Relaxed surfaces of Ni2In3 (P-3m1)

Miller indices refer to the conventional cell with roughly a = 4.4 Å, c = 5.3 Å. A slab's termination, or an adsorbate's site, needn't be the most stable one. Unless it was free, the lattice is the bulk crystal's, which may come from another functional.

A (11-20) slab (18 In and 12 Ni atoms), relaxed in r2SCAN:
30
Lattice="5.286 0 0 0 7.5925 0 0 0 25.2988" pbc="T T F"
In 0 3.796 7.031
In 3.431 1.228 7.056
In 1.855 6.364 7.056
Ni 0.728 1.262 7.306
Ni 4.558 6.33 7.306
In 1.891 2.535 9.305
In 3.395 5.057 9.305
In 0 0 9.41
Ni 4.558 2.558 9.378
Ni 0.728 5.034 9.378
In 3.407 1.278 11.542
In 0 3.796 11.55
In 1.879 6.315 11.542
Ni 0.75 1.275 11.573
Ni 4.536 6.317 11.573
In 0 0 13.749
Ni 4.536 2.521 13.726
Ni 0.75 5.071 13.726
In 1.879 2.519 13.757
In 3.407 5.074 13.757
Ni 0.728 1.238 15.921
In 0 3.796 15.889
Ni 4.558 6.355 15.921
In 3.395 1.261 15.993
In 1.891 6.331 15.993
Ni 4.558 2.534 17.993
Ni 0.728 5.059 17.993
In 1.855 2.568 18.243
In 3.431 5.025 18.243
In 0 0 18.268

A (01-11) slab (15 In and 10 Ni atoms), relaxed in r2SCAN:
25
Lattice="4.3835 0 0 -2.1918 6.5079 0 0 0 28.6057" pbc="T T F"
In 2.192 3.714 7.311
Ni 0 5.235 7.749
In 0 0.163 7.878
Ni 2.192 1.347 8.712
In 0 2.974 9.101
In 0 5.758 10.271
Ni 0 0.872 10.622
In 2.192 2.231 11.195
Ni 0 3.57 11.827
In 2.192 5.21 12.184
In 0 1.432 13.328
Ni 2.192 3.074 13.701
In 0 4.429 14.303
Ni 2.192 5.784 14.905
In 2.192 0.918 15.277
In 2.192 3.648 16.422
Ni 0 5.287 16.779
In 0 0.119 17.411
Ni 2.192 1.478 17.983
In 0 3.1 18.335
In 0 5.884 19.504
Ni 0 1.003 19.894
In 2.192 2.186 20.728
Ni 0 3.622 20.857
In 2.192 5.144 21.295

A (10-10) slab (24 In and 16 Ni atoms), relaxed in r2SCAN:
40
Lattice="5.286 0 0 0 8.767 0 0 0 29.5249" pbc="T T F"
In 0.299 0 7.199
In 3.492 2.197 8.348
In 3.492 6.57 8.348
Ni 0.802 2.108 8.574
Ni 0.802 6.659 8.574
In 1.83 4.384 9.402
Ni 4.55 4.384 9.626
In 1.977 0 9.768
Ni 4.613 0 9.788
In 0.012 2.217 10.989
In 0.012 6.55 10.989
In 3.379 4.384 12.083
Ni 0.775 0 12.251
In 3.444 0 12.293
Ni 0.734 4.384 12.264
In 1.884 2.225 13.497
Ni 4.55 2.183 13.505
In 1.884 6.542 13.497
Ni 4.55 6.584 13.505
In 5.216 4.384 14.746
In 0.07 0 14.779
Ni 0.736 2.2 16.019
In 3.402 2.159 16.028
Ni 0.736 6.567 16.019
In 3.402 6.608 16.028
In 1.842 4.384 17.232
Ni 4.552 0 17.261
Ni 4.511 4.384 17.274
In 1.907 0 17.442
In 5.274 2.166 18.536
In 5.274 6.601 18.536
Ni 0.672 4.384 19.737
In 3.309 4.384 19.757
Ni 0.736 0 19.899
In 3.456 0 20.122
Ni 4.484 2.275 20.951
Ni 4.484 6.492 20.951
In 1.794 2.187 21.177
In 1.794 6.58 21.177
In 4.987 4.384 22.325

A (0001) slab (9 In and 6 Ni atoms), relaxed in r2SCAN:
15
Lattice="4.3835 0 0 -2.1918 3.7962 0 0 0 28.648" pbc="T T F"
In 0 2.531 7.169
Ni 2.192 1.265 8.231
In 0 0 8.961
Ni 0 2.531 9.83
In 2.192 1.265 10.864
In 0 2.531 12.458
Ni 2.192 1.265 13.576
In 0 0 14.324
Ni 0 2.531 15.072
In 2.192 1.265 16.19
In 0 2.531 17.784
Ni 2.192 1.265 18.818
In 0 0 19.687
Ni 0 2.531 20.417
In 2.192 1.265 21.479

A (01-12) slab (18 In and 12 Ni atoms), relaxed in r2SCAN:
30
Lattice="4.3835 0 0 0 9.2513 0 0 0 25.405" pbc="T T F"
In 2.192 6.209 7.02
In 2.192 0.057 7.11
In 2.192 3.13 7.244
Ni 0 4.812 7.337
Ni 0 7.568 7.5
In 0 3.124 9.31
In 0 0.044 9.387
Ni 2.192 7.806 9.355
Ni 2.192 1.489 9.567
In 0 6.128 9.575
Ni 0 1.648 11.496
In 2.192 6.278 11.549
In 2.192 3.135 11.587
Ni 0 4.587 11.739
In 2.192 9.229 11.692
In 0 0.117 13.713
Ni 2.192 4.759 13.666
In 0 6.212 13.818
In 0 3.068 13.856
Ni 2.192 7.698 13.909
In 2.192 3.219 15.83
Ni 0 7.857 15.838
In 2.192 0.051 16.018
Ni 0 1.541 16.05
In 2.192 6.223 16.095
Ni 2.192 1.778 17.905
Ni 2.192 4.535 18.068
In 0 6.217 18.161
In 0 0.039 18.295
In 0 3.137 18.385

A (02-21) slab (36 In and 24 Ni atoms), relaxed in r2SCAN:
60
Lattice="8.767 0 0 -2.1918 11.2329 0 0 0 25.0586" pbc="T T F"
In -0.008 0.255 7.107
In 2.133 3.78 7.436
In 6.625 3.783 7.407
Ni 4.379 5.067 8.178
Ni 2.11 1.162 8.271
Ni 6.643 1.157 8.252
Ni -0.003 5.161 8.262
In 4.384 2.415 8.665
In 6.555 6.472 8.747
In 2.206 6.469 8.76
In 0.05 9.879 8.88
In 4.326 9.871 8.856
In -0.015 2.632 9.04
Ni 4.373 0.11 9.766
Ni -0.005 7.403 9.846
Ni 0.008 0.148 9.868
Ni 4.382 7.39 9.874
In 4.383 4.892 10.718
In 2.2 8.872 10.695
In 6.563 8.883 10.66
In 6.552 1.238 10.771
In 2.212 1.263 10.788
In 0 4.988 10.841
Ni 2.193 6.424 11.565
Ni 6.574 6.436 11.558
Ni -0.007 2.416 11.72
Ni 4.389 2.416 11.688
In 2.207 3.917 12.49
In 6.559 3.92 12.473
In 4.387 7.496 12.538
In -0.004 7.586 12.521
In -2.176 11.161 12.586
In 2.177 11.165 12.568
Ni 6.582 1.433 13.339
Ni 2.186 1.433 13.37
Ni 6.577 8.646 13.501
Ni 2.19 8.658 13.494
In 4.384 10.094 14.218
In 0.023 2.611 14.288
In 4.363 2.586 14.27
In 0 10.189 14.34
In 2.183 6.21 14.364
In 6.588 6.199 14.399
Ni 6.568 3.7 15.191
Ni 0.001 7.691 15.184
Ni 4.388 7.679 15.213
Ni 2.202 3.738 15.293
In 6.59 1.217 16.019
In 0.058 5.21 16.203
In 4.334 5.203 16.178
In 2.177 8.613 16.299
In 6.596 8.61 16.312
In 2.191 1.434 16.393
Ni -0.068 2.692 16.806
Ni 4.465 2.687 16.788
Ni 4.386 9.921 16.796
Ni 0.004 10.014 16.88
In 4.442 0.069 17.622
In 8.717 0.066 17.652
In 6.584 3.594 17.952
